Relaxed crystal structures

LaNiPN (P4/nmm), relaxed in r2SCAN:
{"group": "P4/nmm", "origin": 2, "cell": {"a": 3.818, "c": 8.053}, "sites": [["La", "2c", 0.25, 0.25, 0.3298], ["Ni", "2a", 0.75, 0.25, 0], ["P", "2c", 0.25, 0.25, 0.8542], ["N", "2c", 0.25, 0.25, 0.6406]]}

Zr3Ni3Sb4 (I-43d), no spin, relaxed in r2SCAN:
{"group": "I-43d", "cell": {"a": 9.093}, "sites": [["Zr", "12a", 0.375, 0, 0.25], ["Ni", "12b", 0.875, 0, 0.25], ["Sb", "16c", 0.0812, 0.0812, 0.0812]]}

Zr3Ni4Sb4 (I-42m), relaxed in PBEsol:
{"group": "I-42m", "cell": {"a": 6.027, "c": 11.912}, "sites": [["Zr", "2a", 0, 0, 0], ["Zr", "4d", 0, 0.5, 0.25], ["Ni", "8i", 0.2399, 0.2399, 0.1286], ["Sb", "4c", 0, 0.5, 0], ["Sb", "4e", 0, 0, 0.2634]]}

PrMg2Ni (Cmcm), relaxed in r2SCAN:
{"group": "Cmcm", "cell": {"a": 4.183, "b": 10.134, "c": 8.263}, "sites": [["Pr", "4c", 0, 0.0595, 0.25], ["Mg", "8f", 0, 0.3451, 0.0552], ["Ni", "4c", 0, 0.7726, 0.25]]}

Sr2Ni3Sn5 (Ibam), relaxed in r2SCAN:
{"group": "Ibam", "cell": {"a": 10.779, "b": 12.808, "c": 6.435}, "sites": [["Sr", "8j", 0.2425, 0.361, 0], ["Ni", "4a", 0, 0, 0.25], ["Ni", "8j", 0.1131, 0.6289, 0], ["Sn", "4b", 0.5, 0, 0.25], ["Sn", "8g", 0, 0.2455, 0.25], ["Sn", "8j", 0.1537, 0.0942, 0]]}
